Relaxed crystal structures

ZrV5C6 (C2/m), relaxed in r2SCAN:
{"group": "C2/m", "cell": {"a": 5.211, "b": 9.014, "c": 5.201, "beta": 109.51}, "sites": [["Zr", "2a", 0, 0, 0], ["V", "2d", 0, 0.5, 0.5], ["V", "4g", 0, 0.3344, 0], ["V", "4h", 0, 0.1678, 0.5], ["C", "4i", 0.2625, 0, 0.744], ["C", "8j", 0.2396, 0.3266, 0.7385]]}
